Relaxed crystal structures

AlSiTe (R-3m), relaxed in r2SCAN+rVV10:
{"group": "R-3m", "cell": {"a": 3.993, "c": 35.346}, "sites": [["Al", "6c", 0, 0, 0.2458], ["Si", "6c", 0, 0, 0.177], ["Te", "6c", 0, 0, 0.3842]]}

Ag2BeSiTe4 (I-42m), relaxed in r2SCAN+rVV10:
{"group": "I-42m", "cell": {"a": 5.837, "c": 13.05}, "sites": [["Ag", "4d", 0, 0.5, 0.25], ["Be", "2a", 0, 0, 0], ["Si", "2b", 0, 0, 0.5], ["Te", "8i", 0.2458, 0.2458, 0.1111]]}
